Relaxed surfaces of Sr2RuO5 (Pnma)

Miller indices refer to the conventional cell with roughly a = 7.2 Å, b = 5.5 Å, c = 11.1 Å. A slab's termination, or an adsorbate's site, needn't be the most stable one. Unless it was free, the lattice is the bulk crystal's, which may come from another functional.

A (011) slab (120 O, 24 Ru and 48 Sr atoms, net moment 3.1 μB), relaxed in r2SCAN with the first 100 atoms held:
192
Lattice="7.0587 0 0 0.0325 24.379 0 0 0 31.2881" pbc="T T F"
Ru 5.731 2.528 12.248
Ru 5.747 14.718 12.248
Sr 1.346 8.434 12.346
Ru 4.906 8.632 12.265
Sr 1.362 20.623 12.346
Ru 4.922 20.821 12.265
Sr 2.233 2.347 12.362
Sr 2.249 14.536 12.362
O 2.486 4.903 12.636
O 1.088 10.991 12.643
O 2.502 17.092 12.636
O 1.104 23.181 12.643
O 6.837 1.227 12.921
O 3.8 7.324 12.924
O 6.853 13.417 12.921
O 3.816 19.513 12.924
O 0.024 3.779 13.176
O 3.562 9.874 13.176
O 0.041 15.969 13.176
O 3.578 22.063 13.176
O 3.307 0.235 13.428
O 0.271 6.331 13.431
O 3.324 12.424 13.428
O 0.287 18.521 13.431
O 4.622 2.655 13.716
O 6.036 8.757 13.709
O 4.638 14.845 13.716
O 6.052 20.946 13.709
Sr 4.875 5.211 13.991
Sr 5.778 11.314 14.006
Sr 4.891 17.401 13.991
Sr 5.794 23.504 14.006
Ru 1.376 5.03 14.104
Ru 2.218 11.116 14.087
Ru 1.393 17.22 14.104
Ru 2.234 23.306 14.087
O 1.958 3.41 14.91
O 1.636 9.513 14.926
O 1.974 15.6 14.91
O 1.653 21.702 14.926
O 1.093 0.041 15.051
O 2.507 6.126 15.052
O 1.109 12.23 15.051
O 2.523 18.315 15.052
Sr 6.839 2.409 15.417
Sr 3.814 8.515 15.439
Sr 6.856 14.599 15.417
Sr 3.83 20.705 15.439
O 0.033 5.039 15.644
O 3.57 11.134 15.644
O 0.049 17.228 15.644
O 3.586 23.323 15.644
Sr 3.31 1.563 15.849
Sr 3.326 13.752 15.849
Sr 0.284 7.669 15.871
Sr 0.301 19.858 15.871
O 4.617 3.952 16.236
O 6.031 10.037 16.237
O 4.633 16.141 16.236
O 6.047 22.226 16.237
O 5.487 0.565 16.362
O 5.166 6.668 16.378
O 5.504 12.755 16.362
O 5.182 18.857 16.378
Ru 5.747 5.048 17.184
Ru 4.922 11.151 17.201
Ru 5.764 17.237 17.184
Ru 4.938 23.341 17.201
Sr 2.249 4.866 17.298
Sr 1.362 10.953 17.282
Sr 2.265 17.056 17.298
Sr 1.378 23.143 17.282
O 1.088 1.321 17.579
O 2.502 7.422 17.572
O 1.104 13.51 17.579
O 2.518 19.612 17.572
O 6.853 3.747 17.857
O 3.816 9.843 17.86
O 6.869 15.936 17.857
O 3.833 22.033 17.86
O 3.562 0.204 18.112
O 0.041 6.299 18.112
O 3.578 12.393 18.112
O 0.057 18.488 18.112
O 3.324 2.754 18.364
O 0.287 8.851 18.367
O 3.34 14.944 18.364
O 0.303 21.04 18.367
O 6.052 11.276 18.645
O 6.068 23.466 18.645
O 4.638 5.175 18.652
O 4.654 17.364 18.652
Sr 5.778 1.644 18.942
Sr 4.891 7.731 18.926
Sr 5.794 13.834 18.942
Sr 4.907 19.92 18.926
Ru 2.218 1.446 19.023
Ru 1.393 7.55 19.04
Ru 2.234 13.636 19.023
Ru 1.409 19.739 19.04
O 1.17 20.64 7.668
O 2.877 2.227 7.957
O 0.124 2.478 8.047
O 0.659 8.287 7.959
O 3.427 8.511 8.049
O 2.917 14.356 7.971
O 0.152 14.605 8.054
O 3.689 19.596 8.589
O 3.461 22.101 8.633
Ru 2.282 20.743 8.955
Ru 1.524 2.426 9.105
Ru 2.02 8.501 9.101
Ru 1.557 14.586 9.11
Sr 4.919 2.766 9.212
Sr 5.688 8.877 9.217
Sr 4.944 14.999 9.212
Sr 5.765 20.967 9.202
O 2.291 3.882 9.9
O 1.264 9.972 9.878
O 2.317 16.046 9.89
O 1.258 21.95 10.025
O 1.982 0.941 10.076
O 1.55 7.025 10.086
O 2.022 13.11 10.099
O 1.549 19.358 10.076
O 0.013 2.607 10.63
O 3.535 8.712 10.631
O 0.038 14.8 10.631
Sr 3.651 18.269 10.712
Sr 3.665 6.051 10.821
Sr 6.969 12.142 10.819
O 3.593 20.856 10.83
Sr 6.985 24.291 10.821
Sr 3.305 23.342 10.925
O 4.716 1.322 11.146
Sr 0.247 5.146 11.101
O 5.908 7.419 11.147
Sr 3.33 11.246 11.093
O 4.731 13.511 11.137
Sr 0.283 17.384 11.097
O 5.948 19.595 11.21
O 5.03 4.165 11.305
O 5.601 10.261 11.304
O 5.056 16.351 11.313
O 5.606 22.405 11.334
O 2.075 5.967 19.948
O 1.574 24.251 19.94
O 1.549 12.014 19.972
O 2.099 18.151 19.95
O 1.188 2.665 20.068
O 2.423 8.77 20.092
O 1.227 14.84 20.132
O 2.44 20.957 20.081
Sr 3.821 10.969 20.201
O 3.541 1.408 20.443
Sr 6.811 4.973 20.356
O 0.063 7.502 20.448
Sr 6.846 17.215 20.359
Sr 3.878 23.259 20.368
Sr 3.46 16.261 20.471
O 0.089 19.698 20.45
Sr 3.479 4.035 20.591
Sr 0.134 10.097 20.583
Sr 0.151 22.33 20.591
O 3.587 13.56 20.656
O 5.561 2.905 21.204
O 5.091 9.011 21.205
O 5.548 15.243 21.206
O 5.125 21.188 21.201
O 5.867 0.322 21.252
O 4.791 6.424 21.255
O 4.813 18.603 21.266
O 5.857 12.314 21.375
Sr 1.362 1.296 22.095
Sr 2.23 7.366 22.102
Sr 1.433 13.382 22.07
Sr 2.269 19.605 22.105
Ru 5.091 13.76 22.177
Ru 4.839 1.521 22.322
Ru 5.812 7.618 22.324
Ru 5.844 19.814 22.327
O 3.662 0.157 22.635
O 6.985 6.25 22.636
O 7.029 18.455 22.641
O 3.431 2.664 22.682
O 0.173 8.754 22.689
O 0.195 20.96 22.683
O 3.696 13.715 23.239
O 6.45 13.96 23.316
O 5.941 1.62 23.614
O 4.712 7.73 23.617
O 4.747 19.916 23.624

A (011) slab (120 O, 24 Ru and 48 Sr atoms), relaxed in r2SCAN with the first 80 atoms held:
192
Lattice="7.0587 0 0 0.0325 24.379 0 0 0 30.0025" pbc="T T F"
O 2.49 3.607 12.044
O 1.093 9.711 12.043
O 2.507 15.796 12.044
O 1.109 21.9 12.043
Sr 3.797 5.996 12.431
Sr 6.839 12.079 12.409
Sr 3.814 18.185 12.431
Sr 6.856 24.269 12.409
O 0.016 2.519 12.636
O 3.554 8.614 12.636
O 0.033 14.709 12.636
O 3.57 20.804 12.636
Sr 3.31 11.233 12.841
Sr 3.326 23.422 12.841
Sr 0.268 5.149 12.863
Sr 0.284 17.339 12.863
O 4.601 1.432 13.228
O 6.015 7.518 13.229
O 4.617 13.622 13.228
O 6.031 19.707 13.229
O 5.149 4.148 13.37
O 5.487 10.235 13.354
O 5.166 16.338 13.37
O 5.504 22.425 13.354
Ru 5.731 2.528 14.176
Ru 4.906 8.632 14.193
Ru 5.747 14.718 14.176
Ru 4.922 20.821 14.193
Sr 2.233 2.347 14.289
Sr 1.346 8.434 14.274
Sr 2.249 14.536 14.289
Sr 1.362 20.623 14.274
O 2.486 4.903 14.564
O 1.088 10.991 14.571
O 2.502 17.092 14.564
O 1.104 23.181 14.571
O 6.837 1.227 14.849
O 6.853 13.417 14.849
O 3.8 7.324 14.852
O 3.816 19.513 14.852
O 0.024 3.779 15.104
O 3.562 9.874 15.104
O 0.041 15.969 15.104
O 3.578 22.063 15.104
O 3.307 0.235 15.356
O 0.271 6.331 15.359
O 3.324 12.424 15.356
O 0.287 18.521 15.359
O 4.622 2.655 15.644
O 6.036 8.757 15.637
O 4.638 14.845 15.644
O 6.052 20.946 15.637
Sr 4.875 5.211 15.918
Sr 5.778 11.314 15.934
Sr 4.891 17.401 15.918
Sr 5.794 23.504 15.934
Ru 1.376 5.03 16.032
Ru 2.218 11.116 16.015
Ru 1.393 17.22 16.032
Ru 2.234 23.306 16.015
O 1.958 3.41 16.838
O 1.974 15.6 16.838
O 1.636 9.513 16.853
O 1.653 21.702 16.853
O 1.093 0.041 16.979
O 2.507 6.126 16.98
O 1.109 12.23 16.979
O 2.523 18.315 16.98
Sr 6.839 2.409 17.345
Sr 6.856 14.599 17.345
Sr 3.814 8.515 17.367
Sr 3.83 20.705 17.367
O 0.033 5.039 17.572
O 3.57 11.134 17.572
O 0.049 17.228 17.572
O 3.586 23.323 17.572
Sr 3.31 1.563 17.777
Sr 0.284 7.669 17.799
Sr 3.326 13.752 17.777
Sr 0.301 19.858 17.799
O 0.05 0.284 7.95
O 0.066 12.473 7.95
O 6.078 5.045 8.025
O 3.516 6.381 7.953
O 4.553 11.146 8.022
O 6.094 17.234 8.025
O 3.532 18.57 7.953
O 4.57 23.336 8.022
Sr 0.076 2.737 8.242
Sr 3.501 8.83 8.242
Sr 0.092 14.926 8.242
Sr 3.517 21.02 8.243
O 5.047 1.647 8.582
O 5.583 7.739 8.587
O 5.063 13.837 8.582
O 5.599 19.928 8.588
Ru 5.024 6.03 8.988
Ru 5.615 12.127 8.983
Ru 5.04 18.22 8.989
Ru 5.632 24.317 8.983
O 2.259 2.306 9.581
Sr 1.584 5.93 9.57
O 1.309 8.403 9.585
Sr 2.003 12.025 9.564
O 2.275 14.495 9.581
Sr 1.6 18.119 9.57
O 1.326 20.593 9.585
Sr 2.02 24.215 9.564
O 6.7 10.986 9.945
O 6.717 23.176 9.945
O 3.935 4.894 9.953
O 3.951 17.084 9.954
O 6.982 1.395 10.34
O 3.643 7.486 10.341
O 6.999 13.585 10.34
O 3.659 19.676 10.341
O 0.358 3.997 10.369
O 3.224 10.091 10.372
O 0.374 16.187 10.369
O 3.241 22.28 10.372
O 4.66 0.137 10.558
O 5.964 6.227 10.563
O 4.676 12.327 10.558
O 5.98 18.416 10.563
Sr 4.653 2.641 10.927
Sr 5.978 8.729 10.932
Sr 4.669 14.831 10.927
Sr 5.995 20.918 10.932
Ru 1.285 2.519 11.124
Ru 2.291 8.613 11.124
Ru 1.301 14.708 11.124
Ru 2.307 20.802 11.124
O 2.014 0.851 11.924
O 1.552 6.955 11.931
O 2.03 13.04 11.924
O 1.569 19.144 11.931
O 5.524 0.596 18.31
O 4.697 3.829 18.331
O 5.136 6.699 18.314
O 5.952 9.917 18.332
O 5.54 12.786 18.309
O 4.713 16.018 18.331
O 5.152 18.889 18.313
O 5.968 22.105 18.334
Ru 5.913 5.067 19.136
Ru 5.929 17.257 19.136
Sr 2.476 4.808 19.191
Sr 1.117 10.9 19.189
Ru 4.748 11.173 19.15
Sr 2.492 16.998 19.191
Sr 1.134 23.09 19.188
Ru 4.764 23.362 19.151
O 0.886 1.058 19.824
O 7.018 3.652 19.785
O 2.727 7.163 19.819
O 3.638 9.765 19.803
O 0.903 13.249 19.822
O 7.035 15.842 19.785
O 2.744 19.352 19.819
O 3.652 21.954 19.803
O 3.404 0.325 20.09
O 0.22 6.4 20.083
O 3.421 12.515 20.09
O 0.237 18.59 20.082
Sr 5.599 1.689 20.572
Sr 5.072 7.787 20.573
Sr 5.616 13.88 20.571
Sr 5.089 19.977 20.573
O 4.932 5.242 20.743
O 5.759 11.328 20.745
O 4.949 17.433 20.743
O 5.774 23.517 20.746
O 0.609 8.968 20.949
O 2.98 2.89 20.958
O 2.998 15.079 20.959
O 0.628 21.158 20.951
Ru 1.913 1.495 21.229
Ru 1.699 7.592 21.227
Ru 1.93 13.685 21.228
Ru 1.716 19.781 21.228
Sr 7.006 4.653 21.975
Sr 3.688 10.754 21.992
Sr 7.022 16.842 21.975
Sr 3.703 22.942 21.992
O 0.512 2.304 22.132
O 3.093 8.409 22.132
O 0.529 14.493 22.132
O 3.112 20.597 22.132
O 2.255 0.378 22.56
O 1.365 6.467 22.553
O 2.27 12.566 22.559
O 1.382 18.657 22.553

A (110) slab (120 O, 24 Ru and 48 Sr atoms), relaxed in r2SCAN with the first 80 atoms held:
192
Lattice="10.8569 0 0 0 17.9228 0 0 0 29.3208" pbc="T T F"
O 4.182 8.112 12.024
O 4.182 17.074 12.024
O 1.237 3.583 12.065
O 1.237 12.544 12.065
O 3.271 1.731 12.327
Sr 2.239 6.214 12.315
O 3.271 10.692 12.327
Sr 2.239 15.175 12.315
Sr 7.667 2.107 12.641
O 8.7 6.59 12.629
Sr 7.667 11.069 12.641
O 8.7 15.551 12.629
O 9.61 0.209 12.932
O 6.666 4.738 12.891
O 9.61 9.17 12.932
O 6.666 13.7 12.891
Sr 6.334 7.441 13.285
Ru 10.164 7.454 13.319
Sr 6.334 16.403 13.285
Ru 10.164 16.416 13.319
O 9.74 3.172 13.474
O 9.74 12.133 13.474
O 5.428 1.066 13.569
O 0 5.547 13.569
O 5.428 10.028 13.569
O 0 14.509 13.569
O 1.117 7.923 13.664
O 1.117 16.884 13.664
Ru 0.692 3.64 13.819
Ru 0.692 12.602 13.819
Sr 4.523 3.653 13.853
Sr 4.523 12.615 13.853
O 1.246 1.924 14.206
O 4.191 6.356 14.248
O 1.246 10.886 14.206
O 4.191 15.318 14.248
Sr 3.189 0.026 14.498
O 2.157 4.504 14.509
Sr 3.189 8.987 14.498
O 2.157 13.466 14.509
O 7.586 0.402 14.812
Sr 8.618 4.881 14.823
O 7.586 9.364 14.812
Sr 8.618 13.842 14.823
O 6.675 2.982 15.115
O 9.62 7.512 15.073
O 6.675 11.944 15.115
O 9.62 16.473 15.073
Ru 6.121 1.266 15.501
Sr 9.951 1.253 15.468
Ru 6.121 10.228 15.501
Sr 9.951 10.215 15.468
O 6.546 5.945 15.657
O 6.546 14.907 15.657
O 4.311 1.735 15.847
O 0 3.84 15.752
O 5.428 8.321 15.752
O 4.311 10.696 15.847
O 0 12.801 15.752
O 5.428 17.282 15.752
Sr 0.905 6.427 16.035
Ru 4.736 6.414 16.002
Sr 0.905 15.388 16.035
Ru 4.736 15.375 16.002
O 1.237 0.168 16.43
O 4.182 4.698 16.389
O 1.237 9.13 16.43
O 4.182 13.659 16.389
Sr 2.239 2.799 16.68
O 3.271 7.278 16.692
Sr 2.239 11.761 16.68
O 3.271 16.239 16.692
O 8.7 3.176 16.994
Sr 7.667 7.654 17.006
O 8.7 12.137 16.994
Sr 7.667 16.616 17.006
O 6.666 1.324 17.256
O 9.61 5.756 17.297
O 6.666 10.285 17.256
O 9.61 14.717 17.297
O 0.2 1.262 7.367
O 0.2 10.223 7.366
Sr 2.414 0.576 8.127
O 2.369 7.105 8.1
Sr 2.415 9.538 8.126
O 2.37 16.066 8.102
O 8.722 1.09 8.383
O 8.723 10.052 8.384
O 9.911 3.658 8.525
O 9.911 12.619 8.525
O 10.454 7.327 8.617
O 10.455 16.291 8.616
Ru 10.258 2.017 8.767
Ru 10.259 10.979 8.767
Sr 6.664 2.143 9.303
Sr 6.664 11.105 9.303
O 5.42 4.272 9.422
Ru 1.086 6.97 9.448
O 5.42 13.235 9.422
Ru 1.086 15.93 9.448
O 1.174 2.061 9.506
O 1.175 11.022 9.506
O 4.368 0.952 9.711
O 4.368 9.913 9.711
Sr 4.488 7.177 9.836
Sr 4.489 16.137 9.836
O 1.523 5.305 9.948
O 1.522 14.265 9.947
O 2.07 8.254 10.279
O 2.07 17.214 10.281
Sr 3.194 3.373 10.379
Sr 8.719 8.175 10.372
Sr 3.194 12.334 10.379
Sr 8.719 17.135 10.372
O 9.803 1.557 10.513
O 9.804 10.519 10.514
O 6.725 6.41 10.617
O 6.726 15.372 10.618
O 7.814 3.825 10.659
O 7.813 12.786 10.659
Ru 6.193 4.744 11.073
Ru 6.192 13.705 11.073
O 6.667 0.317 11.157
Sr 10.001 4.678 11.164
O 10.799 7.114 11.226
O 6.667 9.278 11.157
Sr 10.001 13.638 11.164
O 10.798 16.073 11.225
O 5.522 2.777 11.512
O 4.321 5.279 11.536
O 5.522 11.739 11.512
O 4.32 14.24 11.537
Ru 4.825 0.919 11.666
Ru 4.825 9.88 11.666
Sr 0.945 0.961 11.829
Sr 0.945 9.922 11.828
Sr 6.373 3.945 17.492
Sr 6.374 12.907 17.492
Ru 10.254 3.987 17.654
Ru 10.253 12.949 17.654
O 0.093 2.129 17.808
O 9.749 8.59 17.784
O 0.093 11.091 17.809
O 9.749 17.551 17.784
O 5.369 6.756 18.095
O 5.37 15.716 18.095
Ru 0.764 0.163 18.248
Sr 4.573 0.229 18.157
O 1.239 4.59 18.164
Ru 0.764 9.125 18.248
Sr 4.572 9.192 18.157
O 1.239 13.551 18.164
O 2.386 1.081 18.662
O 1.297 7.458 18.703
O 2.385 10.043 18.662
O 1.297 16.419 18.703
O 4.374 3.349 18.807
O 4.376 12.31 18.807
Sr 8.622 1.533 18.941
Sr 3.29 5.694 18.949
Sr 8.622 10.495 18.942
Sr 3.291 14.655 18.949
O 7.498 5.615 19.04
O 7.499 14.575 19.042
O 6.95 8.564 19.374
O 6.952 17.524 19.373
Sr 9.917 6.692 19.485
Sr 9.917 15.653 19.485
O 9.796 3.955 19.609
O 9.796 12.916 19.609
O 6.602 2.846 19.814
O 6.603 11.807 19.815
O 10.848 0.634 19.899
Ru 6.515 6.899 19.873
O 10.848 9.594 19.899
Ru 6.515 15.86 19.873
Sr 1.236 2.763 20.017
Sr 1.236 11.725 20.018
Ru 4.83 2.889 20.554
Ru 4.831 11.851 20.554
O 5.027 6.538 20.705
O 5.025 15.502 20.703
O 4.483 1.249 20.796
O 4.483 10.21 20.795
O 3.294 3.816 20.938
O 3.295 12.778 20.937
Sr 7.842 4.331 21.194
O 7.799 6.763 21.219
Sr 7.843 13.291 21.195
O 7.797 15.724 21.22
O 5.628 3.644 21.954
O 5.629 12.606 21.954

A (111) slab (120 O, 24 Ru and 48 Sr atoms, net moment 1.1 μB), relaxed in r2SCAN with the first 80 atoms held:
192
Lattice="12.9498 0 0 5.2724 16.1952 0 0 0 27.6026" pbc="T T F"
O 6.164 2.027 11.608
O 15.275 10.124 11.608
Sr 4.508 0.041 11.702
Sr 13.619 8.138 11.702
Sr 8.215 0.087 11.75
Sr 13.837 4.228 11.803
O 2.632 6.206 11.776
O 9.107 6.206 11.776
Sr 4.376 8.185 11.75
Sr 9.999 12.325 11.803
O 5.268 14.304 11.776
O 11.743 14.304 11.776
O 2.939 2.288 11.944
Sr 4.595 4.274 11.851
O 12.05 10.386 11.944
Sr 13.706 12.372 11.851
O 7.164 4.55 12.124
O 16.275 12.648 12.124
Sr 12.501 0.76 12.377
Sr 8.662 8.858 12.377
O 6.72 7.195 12.745
O 15.831 15.293 12.745
O 11.488 3.272 12.867
O 7.65 11.369 12.867
O 9.215 1.74 13.296
Ru 7.789 5.803 13.311
O 5.377 9.837 13.296
Ru 16.9 13.901 13.311
Sr 11.117 6.007 13.473
O 13.591 6.002 13.473
Sr 7.278 14.105 13.473
O 9.752 14.1 13.473
O 6.174 0.088 13.675
O 4.306 6.265 13.734
O 15.285 8.186 13.675
O 13.417 14.362 13.734
Ru 2.779 2.277 13.775
O 2.627 4.315 13.801
O 9.102 4.315 13.801
Ru 2.475 6.353 13.827
Ru 11.89 10.374 13.775
O 5.264 12.413 13.801
O 11.738 12.413 13.801
Ru 11.586 14.451 13.827
O 2.919 0.444 13.927
O 0.949 2.365 13.869
O 12.031 8.542 13.927
O 10.06 10.463 13.869
O 4.613 2.628 14.13
Sr 7.088 2.623 14.13
O 13.725 10.725 14.13
Sr 16.199 10.72 14.13
Ru 10.415 2.827 14.292
O 8.989 6.89 14.306
Ru 6.577 10.925 14.292
O 5.151 14.988 14.306
O 6.716 5.358 14.735
O 15.827 13.456 14.735
O 11.484 1.435 14.857
O 7.646 9.532 14.857
Sr 5.704 7.869 15.225
Sr 14.815 15.967 15.225
O 11.041 4.08 15.478
O 7.202 12.177 15.478
O 2.316 6.342 15.658
O 11.427 14.439 15.658
O 2.623 2.424 15.826
O 9.098 2.424 15.826
Sr 4.367 4.402 15.8
Sr 13.61 4.356 15.752
O 5.259 10.521 15.826
O 11.734 10.521 15.826
Sr 9.771 12.453 15.752
Sr 13.478 12.5 15.8
Sr 0.879 0.445 15.853
Sr 4.586 0.492 15.901
Sr 9.99 8.543 15.853
Sr 13.697 8.589 15.901
O 12.041 6.603 15.994
O 8.202 14.701 15.994
O 6.7 1.561 7.763
O 7.667 10.402 7.801
Sr 8.325 3.455 7.905
O 12.217 14.398 7.95
O 10.575 2.595 7.972
O 2.924 6.155 7.953
Sr 10.205 15.946 7.989
Sr 4.449 8.079 8.118
O 16.281 16.145 8.144
Sr 8.533 0.024 8.225
O 6.786 7.918 8.343
O 13.091 2.521 8.489
Sr 12.03 4.816 8.464
O 11.278 7.134 8.748
Sr 8.228 12.66 8.774
Ru 11.704 1.413 8.912
O 3.861 10.31 8.875
O 7.74 15.405 8.853
O 9.304 5.203 9.183
Ru 7.705 9.321 9.192
O 13.686 9.743 9.186
O 6.379 3.785 9.439
O 5.751 13.488 9.355
O 4.497 1.561 9.459
O 10.107 13.971 9.495
Sr 2.207 1.796 9.593
Sr 11.242 9.647 9.624
Ru 6.35 1.975 9.727
Ru 2.679 6.081 9.705
O 15.078 11.998 9.736
Ru 11.996 14.096 9.742
O 0.064 0.192 9.836
O 8.917 8.096 9.816
Ru 15.277 10.205 9.784
O 8.306 1.896 9.872
O 2.652 4.217 9.916
O 13.835 6.146 9.913
O 2.774 8.171 9.855
O 12.069 12.308 9.936
O 11.729 16.107 9.912
Sr 16.359 14.156 9.978
Sr 7.104 6.11 10.07
O 4.602 6.301 10.091
O 8.974 10.669 10.075
O 13.926 14.535 10.068
Ru 10.333 6.571 10.23
Ru 6.635 14.894 10.221
O 6.437 9.519 10.448
O 11.048 1.738 10.521
O 11.455 5.167 10.806
O 7.755 13.515 10.974
Sr 9.449 3.593 11.308
O 11.129 7.873 11.349
Sr 5.699 11.811 11.339
O 7.194 16.007 11.557
O 3.347 8.835 16.114
O 7.055 0.857 16.287
Sr 8.526 5.191 16.409
Sr 4.598 13.252 16.511
O 6.724 3.444 16.75
O 15.656 11.333 16.653
O 16.785 15.786 17.047
O 7.449 7.62 17.094
O 14.647 14.161 17.242
O 5.393 6.035 17.263
Ru 7.842 2.08 17.438
Sr 11.069 2.288 17.414
Ru 3.835 10.002 17.442
O 13.564 2.295 17.483
O 9.57 10.307 17.527
Sr 7.076 10.55 17.599
O 4.275 2.369 17.75
O 10.046 6.734 17.709
O 11.781 8.734 17.697
O 11.408 12.513 17.656
O 2.397 0.391 17.76
O 2.559 4.332 17.83
Ru 8.255 14.595 17.81
O 9.103 0.614 17.851
Ru 11.928 6.552 17.884
Ru 11.477 10.731 17.878
O 8.507 12.824 17.855
Ru 2.491 2.48 17.966
Sr 3.23 6.866 18.029
O 5.179 8.705 17.996
O 11.929 4.785 18.116
O 13.694 7.083 18.106
Sr 12.42 15.119 18.058
O 9.024 3.408 18.227
O 13.345 10.901 18.163
O 4.754 11.403 18.208
O 9.84 15.138 18.339
Ru 6.451 7.324 18.636
Ru 15.674 15.485 18.603
O 6.73 14.389 18.699
O 15.656 9.489 18.777
O 6.907 1.818 18.916
Sr 5.809 4.185 18.896
Sr 15.205 12.337 18.893
O 16.869 14.188 19.103
O 7.645 5.92 19.183
Sr 9.657 8.562 19.313
Sr 0.595 0.298 19.408
O 11.182 0.679 19.486
Sr 9.848 5.105 19.645
O 7.269 8.625 19.595
Sr 13.279 8.909 19.618
O 14.375 14.734 19.618
O 2.163 2.302 19.681
O 5.156 6.566 19.661
O 11.228 10.405 19.652
O 11.534 6.96 19.824

A (111) slab (120 O, 24 Ru and 48 Sr atoms), relaxed in r2SCAN with the first 78 atoms held:
192
Lattice="12.9498 0 0 5.2724 16.1952 0 0 0 27.4566" pbc="T T F"
O 2.316 6.342 11.657
O 11.427 14.439 11.657
O 2.623 2.424 11.825
O 9.098 2.424 11.825
Sr 4.367 4.402 11.798
Sr 13.61 4.356 11.75
O 5.259 10.521 11.825
O 11.734 10.521 11.825
Sr 9.771 12.453 11.75
Sr 13.478 12.5 11.798
Sr 0.879 0.445 11.851
Sr 4.586 0.492 11.899
Sr 9.99 8.543 11.851
Sr 13.697 8.589 11.899
O 12.041 6.603 11.993
O 8.202 14.701 11.993
O 7.155 0.768 12.173
O 3.316 8.865 12.173
Sr 8.653 5.075 12.426
Sr 4.815 13.173 12.426
O 6.711 3.412 12.793
O 15.822 11.51 12.793
O 7.641 7.587 12.916
O 16.752 15.684 12.916
O 5.368 6.055 13.345
O 14.479 14.152 13.345
Ru 7.78 2.02 13.359
Ru 3.942 10.118 13.359
Sr 11.108 2.225 13.521
O 13.582 2.22 13.521
Sr 7.269 10.322 13.521
O 9.743 10.317 13.521
O 2.326 4.403 13.723
O 11.438 12.501 13.723
O 2.618 0.532 13.85
O 9.093 0.532 13.85
O 4.297 2.482 13.782
Ru 11.882 6.592 13.823
O 5.255 8.63 13.85
O 11.73 8.63 13.85
O 13.408 10.58 13.782
Ru 8.043 14.689 13.823
Ru 2.466 2.571 13.876
O 10.051 6.68 13.917
Ru 11.578 10.668 13.876
O 6.212 14.778 13.917
O 12.022 4.759 13.976
O 8.183 12.857 13.976
Sr 3.24 6.938 14.178
O 13.716 6.943 14.178
O 9.877 15.04 14.178
Sr 12.351 15.035 14.178
Ru 6.568 7.142 14.34
Ru 15.679 15.24 14.34
O 8.98 3.107 14.355
O 5.142 11.205 14.355
O 6.707 1.575 14.783
O 15.819 9.673 14.783
O 7.637 5.75 14.906
O 16.748 13.847 14.906
Sr 5.695 4.087 15.274
Sr 14.806 12.184 15.274
O 11.032 0.297 15.526
O 7.193 8.395 15.526
O 2.307 2.559 15.707
O 11.418 10.657 15.707
Sr 0.651 0.573 15.8
Sr 4.358 0.62 15.848
Sr 9.762 8.671 15.8
Sr 13.469 8.717 15.848
Sr 9.981 4.76 15.901
Sr 13.688 4.806 15.949
O 5.25 6.739 15.875
O 11.725 6.739 15.875
Sr 6.142 12.858 15.901
Sr 9.849 12.904 15.949
O 7.886 14.836 15.875
O 14.361 14.836 15.875
O 2.832 6.002 7.74
O 11.944 14.099 7.74
O 3.107 2.397 7.925
O 12.218 10.495 7.925
O 7.111 4.037 8.016
Sr 13.971 4.027 8.039
O 9.228 6.157 7.985
Sr 4.588 7.787 7.999
Sr 10.132 12.125 8.039
O 16.222 12.134 8.016
O 5.39 14.254 7.985
Sr 13.7 15.885 7.999
Sr 4.403 0.216 8.163
O 6.676 6.687 8.185
Sr 13.514 8.313 8.162
O 15.787 14.785 8.184
Sr 4.706 4.392 8.334
Sr 13.817 12.49 8.334
Sr 12.061 0.533 8.824
Sr 8.222 8.631 8.824
O 11.561 3.263 8.873
Ru 7.872 5.428 8.933
O 7.723 11.36 8.873
Ru 16.984 13.525 8.933
O 9.526 1.326 9.283
O 13.506 6.074 9.273
O 5.688 9.424 9.283
O 9.667 14.172 9.273
O 6.37 0.106 9.405
O 15.481 8.204 9.405
O 0.931 2.116 9.591
O 10.042 10.213 9.591
O 9.143 4.119 9.736
Sr 11.057 5.921 9.743
O 5.305 12.216 9.736
Sr 7.219 14.019 9.743
Ru 2.788 2.279 9.843
Ru 2.497 6.304 9.753
Ru 11.899 10.376 9.843
Ru 11.608 14.401 9.753
O 2.912 0.392 9.948
O 2.563 4.291 9.9
O 4.402 6.285 9.94
O 12.023 8.49 9.948
O 11.674 12.388 9.9
O 13.513 14.383 9.94
O 4.762 2.539 10.08
O 13.873 10.637 10.08
Sr 7.241 2.438 10.155
Sr 16.352 10.536 10.155
Ru 10.447 2.822 10.276
Ru 6.609 10.92 10.276
O 8.838 6.856 10.35
O 5 14.954 10.35
O 6.855 5.155 10.458
O 15.966 13.252 10.458
O 11.532 1.513 11.046
O 7.694 9.611 11.046
Sr 5.72 7.848 11.35
Sr 14.831 15.946 11.35
O 11.146 4.113 11.456
O 7.308 12.21 11.456
O 3.364 5.021 16.049
O 12.475 13.118 16.049
O 12.045 2.834 16.09
O 8.207 10.932 16.09
Sr 8.633 1.123 16.556
Sr 4.795 9.221 16.556
O 2.819 7.528 16.807
O 11.93 15.625 16.807
O 7.601 3.66 17.074
O 16.712 11.758 17.074
Ru 3.948 6.084 17.425
Ru 13.059 14.181 17.425
O 9.673 6.666 17.454
O 5.835 14.764 17.454
Sr 7.22 6.589 17.561
Sr 16.331 14.686 17.561
O 2.309 0.535 17.735
O 5.293 4.608 17.731
O 11.645 4.971 17.716
O 11.421 8.633 17.735
O 14.405 12.706 17.731
O 7.806 13.068 17.716
Ru 11.853 2.697 17.877
O 13.27 6.919 17.887
Ru 8.015 10.795 17.877
O 9.431 15.016 17.887
O 12.007 0.942 17.998
O 8.168 9.04 17.998
O 5.093 2.019 18.1
Sr 2.88 3.024 18.126
Ru 11.453 6.794 18.112
O 14.205 10.116 18.099
Sr 11.991 11.121 18.126
Ru 7.614 14.892 18.112
O 10.183 2.886 18.273
O 4.994 7.292 18.311
O 6.345 10.984 18.273
O 14.105 15.39 18.311
Ru 6.521 3.187 18.448
Ru 15.632 11.285 18.448
O 13.37 3.203 18.608
O 9.531 11.3 18.608
O 2.85 5.515 18.736
O 11.961 13.613 18.736
O 7.499 1.708 18.82
O 3.66 9.806 18.82
Sr 15.071 7.918 19.082
Sr 11.233 16.015 19.082
O 11.226 6.782 19.778
O 7.387 14.88 19.778
O 6.67 4.023 19.917
O 15.781 12.121 19.917
